Relaxed structures from a DFT study of interstitial O near the interface of amorphous Al2O3 on amorphous InGa3Zn2O8

They can include metastable forms and reference structures, such as a clean host or a free molecule. Learned potentials proposed many of the starting structures, and made any amorphous part.

A periodic cell (Al52Ga30In10O159Zn20, charge +2), relaxed in r2SCAN:
271
Lattice="11 0 0 0 11 0 0 0 25.3497" pbc="T T T"
Ga 8.416 3.894 0.24
O 7.897 9.394 0.312
In 2.532 3.901 0.422
O 0.235 9.957 0.355
Zn 3.608 0.7 0.689
O 5.616 7.167 0.733
Zn 7.598 0.36 0.753
O 1.66 7.603 0.904
Ga 5.585 5.186 1.007
Ga 9.574 9.107 1.037
Ga 3.518 7.27 1.056
O 5.783 3.193 1.231
O 3.73 5.42 1.204
O 9.009 5.452 1.164
In 0.053 6.183 1.236
O 8.993 2.799 1.621
O 2.969 2.292 1.676
Zn 10.943 2.876 1.731
O 3.307 10.069 1.677
O 0.356 0.979 1.83
Zn 1.447 10.216 1.97
O 6.267 0.348 2.184
O 8.982 10.592 2.191
O 0.832 4.461 2.326
O 9.94 7.785 2.352
Ga 6.039 2.086 2.637
O 6.042 5.509 2.83
Zn 8.371 6.404 2.786
O 3.975 7.812 2.805
O 7.295 8.007 3.067
Ga 10.233 0.4 3.282
Zn 8.715 3.653 3.299
Ga 5.675 7.282 3.378
Ga 3.864 9.818 3.417
Ga 2.832 2.034 3.468
In 7.29 10.028 3.491
O 0.379 9.875 3.641
O 1.02 6.737 3.794
O 4.648 2.527 3.878
Zn 4.793 4.563 3.917
O 2.814 0.312 4.013
O 7.28 2.451 3.95
Ga 10.787 8.091 3.975
Ga 1.299 4.826 4.081
O 9.994 1.943 4.311
O 8.735 5.232 4.314
Zn 2.83 7.143 4.371
O 5.425 9.763 4.383
O 1.778 2.968 4.595
O 3.143 5.227 4.711
O 8.716 10.721 4.913
O 2.987 8.927 5.042
Ga 8.295 1.551 5.249
O 5.211 7.233 5.192
Zn 1.643 10.357 5.164
Ga 5.476 2.435 5.59
O 5.894 4.247 5.632
O 10.08 8.008 5.638
O 0.534 4.737 5.818
Zn 10.677 2.968 5.908
Ga 4.661 8.878 5.991
O 6.649 1.128 6.122
In 7.801 4.99 6.209
Zn 4.787 5.856 6.399
O 8.732 2.896 6.527
In 2.433 3.866 6.56
Zn 10.753 6.343 6.628
O 4.027 2.429 6.743
In 9.131 9.571 6.686
O 0.578 10.312 6.707
O 4.555 10.469 7.002
O 7.09 9.15 7.172
O 0.934 2.489 7.45
Ga 6.339 10.807 7.445
O 9.18 5.753 7.486
O 1.36 7.066 7.467
O 6.308 6.005 7.627
Zn 1.484 0.619 7.786
O 3.654 5.101 7.752
O 4.236 8.057 7.78
Ga 0.869 8.757 7.784
O 8.808 0.249 8.064
Ga 4.431 1.916 8.457
In 8.025 2.236 8.5
O 10.12 8.87 8.472
O 6.122 1.196 8.714
Zn 2.911 6.737 8.707
Ga 3.864 9.796 8.674
In 6.197 7.819 8.776
O 3.133 0.737 8.898
Ga 5.426 4.832 8.944
O 2.042 9.508 8.934
O 7.121 4.036 9.08
Ga 0.36 2.758 9.236
Zn 8.781 5.161 9.274
O 9.635 3.238 9.523
O 5.53 9.729 9.584
O 0.246 0.875 9.686
O 4.501 3.295 9.664
O 1.637 3.966 9.791
Ga 9.585 10.926 9.761
O 4.867 6.315 9.941
O 7.812 7.26 9.948
Ga 9.523 7.906 9.921
O 10.145 6.244 10.315
Zn 1.908 0.048 10.379
O 8.209 1.004 10.546
Zn 6.297 0.252 10.581
O 2.206 6.94 10.644
Ga 3.082 3.342 10.821
O 9.787 9.478 10.977
In 0.811 5.426 11.157
O 3.026 9.826 11.325
O 2.436 1.761 11.523
In 9.131 2.586 11.651
Zn 7.799 6.304 11.738
Ga 4.378 6.392 11.735
Ga 2.211 8.33 11.913
O 5.305 1.047 12.045
O 10.996 3.53 11.951
O 3.501 4.685 12.029
O 8.223 4.467 12.133
O 6.041 6.92 12.375
Zn 3.676 0.184 12.542
O 10.284 1.093 12.813
Ga 1.065 1.566 12.801
Ga 9.839 9.096 12.825
O 8.481 7.834 12.939
O 3.478 7.48 12.998
O 0.629 8.332 12.979
O 0.643 5.64 13.271
Ga 6.174 1.878 13.396
O 1.951 0.071 13.491
Ga 6.716 8.246 13.508
O 8.021 2.122 13.61
O 5.983 3.692 13.644
Al 0.056 4.054 13.667
Zn 4.104 4.145 13.748
Al 7.823 4.088 13.818
O 6.554 10.04 13.755
O 1.276 2.852 14.07
Al 0.718 7.058 14.257
O 9.706 10.025 14.403
Ga 9.44 0.945 14.567
O 9.552 4.036 14.582
O 7.505 5.6 14.777
Al 3.742 7.497 14.828
O 4.206 5.699 15.01
O 5.514 1.363 15.1
O 5.775 7.609 15.071
O 3.361 9.307 15.078
Al 1.998 10.475 15.124
O 2.088 6.784 15.279
O 10.343 7.284 15.3
Al 6.48 10.847 15.293
O 3.296 3.418 15.483
Al 5.883 5.776 15.599
Al 8.791 6.486 15.703
Al 1.453 2.492 15.838
O 8.078 0.364 15.894
O 10.547 1.891 15.888
Al 2.556 5.107 15.858
Al 9.954 8.997 15.897
O 2.308 0.945 16.036
O 0.673 9.664 16.034
Al 4.803 2.695 16.15
O 0.852 4.263 16.129
O 8.286 8.21 16.069
Al 9.884 3.578 16.381
O 5.85 4.114 16.461
O 5.756 9.812 16.502
Al 6.606 8.209 16.693
Al 4.083 9.38 16.708
O 8.166 2.877 16.929
O 9.05 5.192 16.927
O 4.09 7.662 16.979
O 6.727 6.365 17.155
Al 7.374 4.414 17.34
Al 8.061 1.219 17.45
O 4.374 1.945 17.649
O 2.693 5.289 17.6
O 2.939 10.194 17.657
O 1.605 2.509 17.808
Al 1.175 9.627 17.763
Al 2.75 1.021 17.916
Al 2.91 6.969 18.082
O 10.25 9.109 18.131
O 10.375 3.456 18.233
Al 1.247 4.322 18.218
O 1.462 7.957 18.216
O 6.621 0.638 18.303
O 6.913 8.534 18.424
O 9.416 0.801 18.515
O 0.959 0.187 18.616
Al 10.993 1.791 18.578
O 0.206 5.734 18.606
Al 7.335 6.828 18.884
Al 10.818 7.446 18.929
Al 9.543 5.047 18.956
O 7.588 4.782 19.069
O 9.076 6.865 19.093
Al 5.21 1.58 19.194
Al 6.458 10.089 19.284
Al 9.495 10.219 19.359
O 4.832 9.366 19.635
O 3.479 0.947 19.671
O 3.536 6.777 19.707
O 1.952 4.225 20.018
O 6.053 2.911 20.128
O 6.06 6.461 20.074
O 7.979 9.972 20.241
O 0.534 1.865 20.3
Al 1.058 0.121 20.493
Al 6.235 4.705 20.516
Al 4.907 7.789 20.47
O 5.789 0.455 20.594
O 2.211 9.736 20.623
O 9.852 4.716 20.693
Al 3.017 5.459 20.749
O 0.282 7.494 20.669
Al 3.897 10.503 20.676
O 10.49 10.308 20.783
Al 1.404 3.032 21.219
O 4.447 4.597 21.362
Al 6.649 1.8 21.466
Al 1.84 8.136 21.537
Al 0.121 5.802 21.553
O 3.694 8.151 21.823
O 6.183 8.52 21.787
O 8.339 2.33 21.946
O 1.888 6.241 21.869
Al 7.608 9.546 21.921
O 7.287 4.866 22.025
Al 8.936 4.135 22.113
O 1.094 0.323 22.31
O 2.764 2.429 22.258
O 0.511 3.98 22.382
O 4.034 10.935 22.503
Al 4.211 3.392 22.65
Al 10.649 10.176 22.581
O 9.116 9.056 22.732
O 7.18 0.139 22.805
O 5.705 2.445 22.841
O 9.915 6.071 22.813
O 0.791 8.739 23.034
Al 2.564 0.802 23.056
Al 4.888 8.049 23.086
O 5.185 6.383 23.384
Al 8.515 1.367 23.454
Al 6.74 5.727 23.48
Al 9.33 7.49 23.584
Al 5.489 10.916 23.565
O 10.004 0.468 23.87
O 9.31 3.76 23.914
Al 0.078 3.966 24.055
O 7.68 7.106 24.114
O 5.666 9.259 24.183
O 4.123 3.534 24.412
O 2.726 9.077 24.386
O 3.537 8.015 24.524
O 2.119 0.629 24.73
Al 5.773 2.646 24.78
O 5.156 0.936 24.936
O 7.588 1.912 24.87
O 6.73 4.55 24.856
Al 0.956 8.508 24.851
O 0.992 5.129 24.982
O 0.468 2.596 25.109
O 10.284 7.758 25.056
Al 0.382 0.79 25.215
Al 6.716 8.211 25.168

A periodic cell (Al52Ga30In10O159Zn20, charge +2), relaxed in r2SCAN:
271
Lattice="11 0 0 0 11 0 0 0 25.3497" pbc="T T T"
Ga 8.344 3.89 0.229
O 7.854 9.367 0.235
O 0.279 9.889 0.313
In 2.518 3.874 0.389
O 5.532 7.146 0.635
Zn 7.545 0.316 0.731
Zn 3.591 0.656 0.698
Ga 9.575 9.086 0.945
Ga 5.525 5.202 0.965
Ga 3.428 7.299 1.015
O 8.921 5.462 1.141
O 5.786 3.192 1.204
O 3.662 5.422 1.179
O 1.511 7.709 1.213
In 10.97 6.176 1.258
O 8.991 2.824 1.604
O 2.977 2.283 1.668
Zn 10.938 2.865 1.703
O 3.287 10.08 1.742
O 0.358 0.985 1.779
Zn 1.438 9.673 1.928
O 8.976 10.551 2.142
O 6.253 0.344 2.195
O 9.854 7.783 2.335
O 0.743 4.471 2.357
Ga 6.029 2.092 2.621
O 5.991 5.513 2.796
Zn 8.278 6.399 2.752
O 3.927 7.791 2.791
O 7.222 8.001 3.025
Ga 10.281 0.371 3.171
Zn 8.699 3.669 3.271
Ga 5.611 7.28 3.366
Ga 2.804 2.011 3.451
Ga 3.849 9.867 3.465
In 7.28 10.005 3.472
O 0.367 9.821 3.615
O 4.631 2.537 3.859
O 7.275 2.459 3.933
Zn 4.742 4.561 3.876
O 0.934 6.716 3.903
Ga 10.688 8.066 3.973
O 2.852 0.347 4.135
Ga 1.25 4.82 4.101
O 10.004 1.859 4.285
O 8.712 5.245 4.288
Zn 2.767 7.151 4.321
O 5.417 9.751 4.407
O 1.761 2.972 4.582
O 3.122 5.238 4.733
O 8.652 10.68 4.923
O 2.961 8.914 5.049
Zn 1.598 10.343 5.139
Ga 8.295 1.523 5.203
O 5.208 7.233 5.202
Ga 5.462 2.444 5.564
O 5.873 4.258 5.605
O 10.015 7.99 5.651
Zn 10.695 2.892 5.87
O 0.506 4.697 5.853
Ga 4.624 8.864 5.999
O 6.639 1.148 6.109
In 7.789 4.963 6.172
Zn 4.755 5.842 6.368
O 8.738 2.878 6.486
In 2.422 3.847 6.558
Zn 10.731 6.329 6.605
O 4.032 2.437 6.747
In 9.113 9.576 6.692
O 0.546 10.293 6.696
O 4.535 10.457 7.013
O 7.078 9.16 7.214
O 0.94 2.45 7.443
Ga 6.318 10.818 7.398
O 9.143 5.755 7.466
O 1.324 7.05 7.478
O 6.277 6.008 7.607
O 3.65 5.1 7.749
Zn 1.492 0.58 7.78
O 4.212 8.051 7.796
Ga 0.846 8.749 7.779
O 8.833 0.262 8.06
Ga 4.437 1.909 8.456
In 8.03 2.228 8.466
O 10.104 8.873 8.483
O 6.126 1.177 8.706
Zn 2.894 6.737 8.7
Ga 3.855 9.796 8.696
In 6.182 7.825 8.784
O 3.136 0.74 8.912
Ga 5.404 4.829 8.927
O 2.02 9.532 8.91
O 7.111 4.039 9.021
Ga 0.356 2.747 9.219
Zn 8.775 5.156 9.259
O 9.63 3.239 9.507
O 5.494 9.703 9.636
O 0.239 0.879 9.703
O 4.503 3.293 9.663
O 1.635 3.956 9.786
Ga 9.586 10.921 9.759
O 4.869 6.308 9.944
O 7.803 7.245 9.945
Ga 9.511 7.905 9.927
O 10.133 6.237 10.305
Zn 1.895 0.064 10.384
O 8.211 1 10.547
Zn 6.302 0.24 10.572
O 2.186 6.942 10.628
Ga 3.083 3.342 10.822
O 9.782 9.475 10.985
In 0.802 5.423 11.145
O 3.004 9.831 11.318
O 2.445 1.764 11.537
In 9.141 2.577 11.647
Zn 7.808 6.302 11.741
Ga 4.399 6.386 11.739
O 10.995 3.537 11.948
Ga 2.207 8.324 11.899
O 5.317 1.044 12.042
O 3.513 4.686 12.03
O 8.227 4.463 12.128
O 6.055 6.917 12.388
Zn 3.687 0.181 12.531
O 10.304 1.102 12.829
Ga 1.087 1.561 12.826
Ga 9.852 9.096 12.831
O 8.495 7.831 12.947
O 3.489 7.488 12.982
O 0.64 8.332 12.981
O 0.656 5.645 13.265
Ga 6.188 1.877 13.39
O 1.98 0.074 13.515
Ga 6.733 8.251 13.516
O 8.035 2.128 13.61
O 5.992 3.691 13.647
Al 0.068 4.059 13.66
Al 7.833 4.091 13.817
Zn 4.113 4.154 13.755
O 6.579 10.046 13.756
O 1.298 2.87 14.075
Al 0.738 7.056 14.259
O 9.735 10.028 14.41
Ga 9.46 0.95 14.579
O 9.569 4.038 14.585
O 7.521 5.609 14.776
Al 3.76 7.51 14.806
O 4.226 5.717 15.015
O 5.537 1.366 15.098
O 5.789 7.623 15.08
O 3.385 9.303 15.101
Al 2.028 10.483 15.152
O 2.114 6.802 15.28
O 10.363 7.287 15.302
Al 6.503 10.85 15.297
O 3.322 3.438 15.499
Al 5.903 5.8 15.607
Al 8.805 6.499 15.707
Al 1.499 2.523 15.844
O 8.101 0.372 15.898
O 10.578 1.907 15.894
Al 2.6 5.144 15.893
Al 9.985 9 15.898
O 2.338 0.965 16.048
Al 4.836 2.704 16.144
O 0.905 4.294 16.15
O 8.313 8.223 16.087
O 0.7 9.672 16.061
Al 9.882 3.571 16.378
O 5.868 4.134 16.454
O 5.782 9.812 16.504
Al 6.631 8.22 16.723
Al 4.114 9.375 16.73
O 8.17 2.872 16.937
O 9.059 5.195 16.921
O 4.14 7.669 17.049
O 6.755 6.38 17.163
Al 7.388 4.423 17.327
Al 8.07 1.208 17.468
O 4.428 1.957 17.647
O 2.732 5.323 17.649
O 2.974 10.213 17.667
O 1.649 2.542 17.818
Al 1.208 9.64 17.795
Al 2.794 1.048 17.925
O 10.395 3.47 18.207
Al 1.238 4.356 18.18
Al 2.973 7 18.175
O 10.3 9.106 18.171
O 6.646 0.583 18.319
O 1.515 7.978 18.274
O 9.453 0.811 18.503
O 6.945 8.539 18.454
O 0.988 0.219 18.62
Al 0.02 1.813 18.553
O 0.195 5.752 18.558
Al 9.551 5.055 18.93
Al 7.34 6.839 18.926
O 7.614 4.794 19.049
Al 10.864 7.445 18.954
O 9.098 6.878 19.143
Al 5.28 1.552 19.181
Al 6.476 10.05 19.361
Al 9.545 10.243 19.368
O 3.537 0.971 19.66
O 4.835 9.314 19.709
O 3.531 6.787 19.836
O 6.222 2.832 20.076
O 1.896 4.314 20.063
O 6.059 6.419 20.095
O 0.538 1.922 20.277
O 8.041 10.046 20.252
Al 1.055 0.186 20.502
Al 6.334 4.641 20.475
O 5.797 0.418 20.621
Al 3.234 5.293 20.645
O 2.217 9.816 20.615
O 9.815 4.673 20.664
O 0.388 7.404 20.706
Al 4.976 7.781 20.69
Al 3.924 10.53 20.683
O 10.536 10.293 20.802
Al 1.371 3.076 21.249
O 4.606 4.394 21.218
Al 6.685 1.759 21.483
Al 10.991 5.768 21.553
Al 1.824 8.311 21.581
O 6.327 8.55 21.666
O 3.632 8.204 21.915
Al 7.692 9.568 21.923
O 8.363 2.292 21.99
O 7.29 4.825 22.023
Al 8.937 4.117 22.147
O 1.06 0.439 22.3
O 2.744 2.463 22.251
O 1.632 6.425 22.332
O 0.438 4.026 22.388
O 2.735 5.593 22.377
O 3.994 10.951 22.5
Al 4.229 3.361 22.632
Al 10.688 10.216 22.636
O 9.178 9.061 22.747
O 5.709 2.402 22.834
O 9.764 6.046 22.763
O 7.18 0.09 22.864
Al 2.549 0.836 23.056
O 0.899 8.9 23.069
O 5.142 6.417 23.223
Al 6.698 5.75 23.421
Al 8.521 1.345 23.503
Al 4.283 7.896 23.5
Al 9.297 7.482 23.586
Al 5.443 10.818 23.552
O 10.015 0.468 23.925
O 9.314 3.737 23.951
Al 0.073 3.955 24.089
O 7.633 7.117 24.072
O 5.441 9.143 24.152
O 4.125 3.497 24.396
O 2.943 7.955 24.639
O 2.155 0.538 24.713
Al 5.755 2.593 24.765
O 6.679 4.576 24.809
Al 1.125 8.387 24.806
O 5.166 0.867 24.933
O 7.57 1.914 24.889
O 0.951 5.157 25.01
O 10.345 7.697 24.999
O 0.578 2.587 25.083
Al 6.633 8.201 25.09
Al 0.452 0.741 25.266

A periodic cell (Al52Ga30In10O159Zn20, charge +2, net moment 2 μB), relaxed in r2SCAN:
271
Lattice="11 0 0 0 11 0 0 0 25.3497" pbc="T T T"
Ga 8.355 3.861 0.2
O 7.852 9.348 0.249
O 0.313 9.908 0.298
In 2.498 3.888 0.41
Zn 7.488 0.291 0.697
Zn 3.616 0.683 0.705
O 5.58 7.123 0.706
Ga 9.592 9.098 0.941
Ga 5.541 5.173 0.967
Ga 3.443 7.288 1.029
O 8.937 5.433 1.126
O 5.83 3.166 1.217
O 3.677 5.415 1.208
O 1.527 7.716 1.231
In 10.963 6.184 1.273
O 9.005 2.784 1.57
O 2.982 2.294 1.692
Zn 10.946 2.884 1.667
O 0.387 1.004 1.757
O 3.322 10.096 1.754
Zn 1.474 9.689 1.915
O 8.995 10.545 2.14
O 6.26 0.326 2.207
O 9.859 7.785 2.338
O 0.763 4.471 2.361
Ga 6.044 2.074 2.634
Zn 8.288 6.38 2.719
O 6.006 5.478 2.812
O 3.946 7.79 2.81
Ga 10.314 0.377 3.132
O 7.247 7.972 3.067
Zn 8.709 3.639 3.221
Ga 5.628 7.247 3.358
Ga 2.806 1.999 3.462
Ga 3.88 9.87 3.475
In 7.302 9.98 3.454
O 0.392 9.826 3.603
Zn 4.728 4.531 3.845
O 7.29 2.445 3.946
O 4.642 2.519 3.874
O 0.951 6.72 3.908
Ga 10.704 8.075 3.96
Ga 1.256 4.825 4.103
O 2.874 0.342 4.159
O 8.764 5.21 4.238
O 10.015 1.824 4.279
Zn 2.776 7.162 4.326
O 5.446 9.765 4.424
O 1.77 2.973 4.593
O 3.148 5.243 4.757
O 8.62 10.658 4.947
O 2.998 8.909 5.074
Zn 1.616 10.322 5.137
Ga 8.309 1.501 5.201
O 5.265 7.228 5.222
Ga 5.471 2.443 5.575
O 5.891 4.256 5.603
O 10.039 7.999 5.639
Zn 10.723 2.885 5.823
O 0.514 4.701 5.85
Ga 4.679 8.87 6.004
In 7.835 4.922 6.094
O 6.663 1.183 6.172
Zn 4.74 5.811 6.314
O 8.771 2.87 6.468
In 2.411 3.848 6.562
Zn 10.724 6.33 6.597
In 9.073 9.533 6.68
O 0.565 10.304 6.696
O 4.033 2.454 6.756
O 4.562 10.463 7.035
O 7.048 9.13 7.235
O 0.923 2.467 7.442
O 9.101 5.781 7.419
Ga 6.349 10.82 7.439
O 1.312 7.054 7.49
O 6.26 5.992 7.61
O 3.655 5.112 7.744
Zn 1.48 0.61 7.753
O 4.239 8.044 7.801
Ga 0.841 8.759 7.766
O 8.748 0.242 8.049
In 7.997 2.245 8.413
Ga 4.415 1.89 8.455
O 10.092 8.887 8.46
O 6.109 1.194 8.738
Zn 2.879 6.776 8.684
Ga 3.851 9.795 8.693
In 6.165 7.83 8.837
O 3.104 0.726 8.896
O 7.043 4.112 8.886
Ga 5.283 4.817 8.921
O 2.027 9.479 8.935
Ga 0.311 2.761 9.21
Zn 8.779 5.199 9.216
O 9.571 3.261 9.474
O 0.198 0.884 9.674
O 4.464 3.268 9.678
O 5.484 9.713 9.66
Ga 9.542 10.935 9.736
O 1.616 3.944 9.775
O 4.872 6.306 9.945
O 7.818 7.191 9.919
Ga 9.513 7.901 9.896
O 10.194 6.256 10.234
Zn 1.857 0.049 10.36
O 8.184 1.022 10.538
Zn 6.277 0.262 10.597
O 2.275 6.928 10.671
Ga 3.041 3.314 10.838
O 9.742 9.479 10.946
In 0.821 5.43 11.132
O 2.984 9.85 11.324
O 2.4 1.735 11.536
In 9.109 2.596 11.633
Zn 7.719 6.305 11.738
Ga 4.297 6.414 11.717
O 10.955 3.562 11.912
Ga 2.194 8.351 11.92
O 3.473 4.677 12.023
O 5.272 1.065 12.051
O 8.177 4.475 12.108
O 5.974 6.964 12.351
Zn 3.652 0.182 12.556
O 10.269 1.127 12.809
Ga 1.058 1.527 12.839
Ga 9.806 9.082 12.776
O 8.431 7.847 12.907
O 0.595 8.313 12.939
O 3.439 7.501 13.024
O 0.681 5.623 13.245
Ga 6.157 1.891 13.394
O 1.931 0.04 13.532
Ga 6.672 8.272 13.494
O 8.007 2.14 13.598
Al 0.045 4.052 13.629
O 5.969 3.705 13.654
Zn 4.1 4.187 13.749
Al 7.81 4.105 13.808
O 6.54 10.068 13.752
O 1.272 2.865 14.055
Al 0.733 7.04 14.222
O 9.708 10.045 14.332
Ga 9.423 0.974 14.557
O 9.55 4.05 14.564
O 7.502 5.62 14.768
Al 3.733 7.521 14.852
O 4.211 5.731 15.023
O 5.52 1.383 15.102
O 5.797 7.639 15.082
O 3.356 9.319 15.11
O 10.325 7.28 15.213
Al 1.986 10.475 15.186
O 2.076 6.801 15.29
Al 6.479 10.865 15.299
O 3.299 3.448 15.482
Al 5.892 5.823 15.618
Al 8.785 6.498 15.705
Al 1.463 2.523 15.832
Al 9.961 8.994 15.76
O 8.088 0.373 15.887
O 10.547 1.912 15.866
Al 2.57 5.139 15.883
O 2.301 0.972 16.04
Al 4.817 2.729 16.138
O 0.873 4.289 16.143
O 8.332 8.244 16.091
O 0.625 9.669 16.09
Al 9.872 3.581 16.371
O 5.852 4.157 16.468
O 5.769 9.823 16.511
Al 6.647 8.243 16.729
Al 4.097 9.393 16.738
O 8.156 2.875 16.928
O 9.056 5.205 16.916
O 4.116 7.67 16.984
O 6.777 6.409 17.162
Al 7.385 4.43 17.332
Al 8.07 1.208 17.468
O 4.401 1.957 17.624
O 2.714 5.316 17.634
O 2.921 10.207 17.647
O 1.617 2.538 17.806
Al 1.151 9.619 17.839
Al 2.759 1.042 17.916
Al 2.979 6.997 18.135
O 10.367 3.458 18.209
Al 1.226 4.343 18.182
O 6.639 0.603 18.325
O 1.526 7.954 18.284
O 10.366 9.078 18.369
O 9.448 0.795 18.509
O 6.982 8.566 18.456
O 0.984 0.23 18.637
Al 0.004 1.81 18.571
O 0.186 5.721 18.607
Al 7.39 6.869 18.947
O 7.617 4.803 19.049
Al 9.54 5.038 18.965
Al 10.921 7.412 19.055
Al 5.258 1.581 19.158
O 9.134 6.862 19.256
Al 6.483 10.069 19.376
Al 9.545 10.25 19.432
O 3.516 0.998 19.643
O 4.829 9.349 19.678
O 3.598 6.799 19.759
O 1.922 4.26 20.018
O 6.174 2.875 20.058
O 6.098 6.46 20.093
O 0.517 1.921 20.3
O 8.032 10.074 20.289
Al 1.067 0.199 20.521
Al 6.29 4.684 20.466
O 5.763 0.459 20.623
Al 3.201 5.331 20.561
O 2.251 9.843 20.606
O 9.783 4.593 20.706
Al 5.001 7.818 20.657
Al 3.961 10.581 20.665
O 0.674 7.203 20.797
O 10.559 10.297 20.849
Al 1.423 3.046 21.236
O 4.575 4.488 21.197
Al 6.581 1.824 21.486
Al 10.996 5.667 21.536
Al 1.867 8.388 21.567
O 6.285 8.565 21.697
O 3.616 8.105 21.919
Al 7.669 9.531 21.939
O 8.296 2.226 21.977
O 7.278 4.829 22.012
Al 8.845 3.988 22.11
O 2.792 2.47 22.241
O 2.409 5.822 22.19
O 1.106 0.432 22.323
O 0.541 4.059 22.374
O 4.009 10.916 22.505
Al 4.167 3.547 22.713
Al 10.708 10.211 22.659
O 5.667 2.514 22.84
O 9.943 6.111 22.814
O 9.185 9.06 22.75
O 7.153 0.032 22.908
Al 2.599 0.865 23.064
O 0.929 8.859 23.064
O 2.924 5.063 23.158
Al 6.7 5.733 23.435
O 5.109 6.323 23.359
Al 8.476 1.254 23.483
Al 4.299 7.838 23.509
Al 9.33 7.492 23.597
Al 5.44 10.732 23.571
O 10.015 0.458 23.91
O 9.309 3.759 23.884
Al 0.062 4.005 24.059
O 7.658 7.097 24.06
O 5.424 9.08 24.199
O 4.116 3.386 24.507
O 2.95 7.925 24.645
O 2.188 0.574 24.721
Al 5.753 2.559 24.762
O 6.697 4.556 24.817
Al 1.144 8.383 24.823
O 5.213 0.812 24.938
O 7.579 1.902 24.865
O 0.561 2.611 25.045
O 0.915 5.173 25.042
O 10.35 7.731 25.028
Al 6.649 8.158 25.106
Al 0.475 0.764 25.244
